Relaxed crystal structures

HoHBr2 (P63/mmc), relaxed in rev-vdW-DF2:
{"group": "P6_3/mmc", "cell": {"a": 3.784, "c": 13.964}, "sites": [["Ho", "2b", 0, 0, 0.25], ["H", "2c", "1/3", "2/3", 0.25], ["Br", "4f", "1/3", "2/3", 0.6133]]}

YHCl2 (P63/mmc), relaxed in rev-vdW-DF2:
{"group": "P6_3/mmc", "cell": {"a": 3.728, "c": 12.943}, "sites": [["Y", "2b", 0, 0, 0.25], ["H", "2c", "1/3", "2/3", 0.25], ["Cl", "4f", "1/3", "2/3", 0.6145]]}

KHCl2 (P63/mmc), relaxed in rev-vdW-DF2:
{"group": "P6_3/mmc", "cell": {"a": 4.862, "c": 11.454}, "sites": [["K", "2b", 0, 0, 0.25], ["H", "2c", "1/3", "2/3", 0.25], ["Cl", "4f", "1/3", "2/3", 0.1139]]}

AcHCl2 (P63/mmc), relaxed in rev-vdW-DF2:
{"group": "P6_3/mmc", "cell": {"a": 4.218, "c": 12.777}, "sites": [["Ac", "2b", 0, 0, 0.25], ["H", "2c", "1/3", "2/3", 0.25], ["Cl", "4f", "1/3", "2/3", 0.609]]}

ThOCl2 (P63/mmc), relaxed in rev-vdW-DF2:
{"group": "P6_3/mmc", "cell": {"a": 3.956, "c": 13.419}, "sites": [["Th", "2b", 0, 0, 0.25], ["O", "2c", "1/3", "2/3", 0.25], ["Cl", "4f", "1/3", "2/3", 0.607]]}

LuHCl2 (P63/mmc), relaxed in rev-vdW-DF2:
{"group": "P6_3/mmc", "cell": {"a": 3.625, "c": 12.974}, "sites": [["Lu", "2b", 0, 0, 0.25], ["H", "2c", "1/3", "2/3", 0.25], ["Cl", "4f", "1/3", "2/3", 0.6154]]}

AcHBr2 (P63/mmc), relaxed in rev-vdW-DF2:
{"group": "P6_3/mmc", "cell": {"a": 4.271, "c": 13.988}, "sites": [["Ac", "2b", 0, 0, 0.25], ["H", "2c", "1/3", "2/3", 0.25], ["Br", "4f", "1/3", "2/3", 0.6078]]}

LiHCl2 (P63/mmc), relaxed in rev-vdW-DF2:
{"group": "P6_3/mmc", "cell": {"a": 3.831, "c": 12.121}, "sites": [["Li", "2b", 0, 0, 0.25], ["H", "2c", "1/3", "2/3", 0.25], ["Cl", "4f", "1/3", "2/3", 0.123]]}
